Relaxed structures from a DFT study of gaseous StBu; name: tert-butanethiyl radical

They can include metastable forms and fragments. An ion may have rearranged or come apart. Learned potentials proposed many of the starting structures.

The neutral form of the molecule with SMILES CC(C)(C)[S] (4 C, 9 H and 1 S atoms, doublet), relaxed in ωB97X-D3(BJ):
14
pbc="F F F"
C 1.393 0.165 -0.419
C 0.085 -0.013 0.361
C -0.592 -1.339 -0.006
C -0.865 1.165 0.084
S 0.411 0.047 2.143
H 2.101 -0.647 -0.193
H 1.192 0.151 -1.504
H 1.875 1.12 -0.163
H -0.81 -1.366 -1.087
H -1.535 -1.464 0.547
H 0.06 -2.193 0.232
H -1.106 1.187 -0.992
H -1.807 1.061 0.645
H -0.401 2.126 0.352

The cation of the molecule with SMILES CC(C)(C)[S] (4 C, 9 H and 1 S atoms, charge +1, singlet), relaxed in ωB97X-D3(BJ):
14
pbc="F F F"
C 1.808 -0.11 -1.01
C 0.512 -0.017 -0.288
C -0.444 -1.154 -0.341
C -1.368 1.198 1.309
S 0.243 1.368 0.546
H 2.45 0.771 -0.875
H 2.337 -1.016 -0.667
H 1.598 -0.259 -2.084
H -0.113 -1.918 -1.057
H -1.457 -0.813 -0.606
H -0.513 -1.615 0.66
H -2.15 1.127 0.54
H -1.387 0.326 1.976
H -1.515 2.114 1.897

The anion of the molecule with SMILES CC(C)(C)[S] (4 C, 9 H and 1 S atoms, charge -1, singlet), relaxed in ωB97X-D3(BJ):
14
pbc="F F F"
C 1.346 0.143 -0.51
C 0.104 0.052 0.391
C -0.547 -1.326 0.192
C -0.897 1.135 -0.044
S 0.572 0.286 2.142
H 2.08 -0.626 -0.22
H 1.089 0.003 -1.582
H 1.831 1.125 -0.388
H -0.841 -1.493 -0.866
H -1.443 -1.416 0.827
H 0.153 -2.121 0.494
H -1.198 1.015 -1.106
H -1.799 1.09 0.586
H -0.452 2.134 0.086

The neutral form of the molecule with SMILES CC(C)=S (3 C, 6 H and 1 S atoms, singlet), relaxed in ωB97X-D3(BJ):
10
pbc="F F F"
C 1.218 0.367 -0.136
C 0.095 -0.607 0.075
C -1.276 0.006 0.09
S 0.341 -2.189 0.271
H 1.075 0.895 -1.085
H 1.203 1.125 0.653
H 2.183 -0.135 -0.14
H -1.46 0.522 -0.858
H -1.334 0.763 0.879
H -2.046 -0.747 0.25

The cation of the molecule with SMILES CC(C)=S (3 C, 6 H and 1 S atoms, charge +1, doublet), relaxed in ωB97X-D3(BJ):
10
pbc="F F F"
C 1.245 0.357 -0.131
C 0.085 -0.556 0.072
C -1.299 -0.004 0.086
S 0.328 -2.144 0.277
H 1.098 0.884 -1.08
H 1.223 1.11 0.664
H 2.207 -0.152 -0.133
H -1.469 0.5 -0.872
H -1.35 0.761 0.868
H -2.068 -0.756 0.25

The anion of the molecule with SMILES CC(C)=S (3 C, 6 H and 1 S atoms, charge -1, doublet), relaxed in ωB97X-D3(BJ):
10
pbc="F F F"
C 1.225 0.374 -0.072
C 0.098 -0.59 0.161
C -1.274 0.019 0.143
S 0.305 -2.255 -0.174
H 1.261 0.718 -1.127
H 1.128 1.279 0.548
H 2.188 -0.096 0.141
H -1.58 0.314 -0.882
H -1.329 0.931 0.759
H -2.021 -0.693 0.504
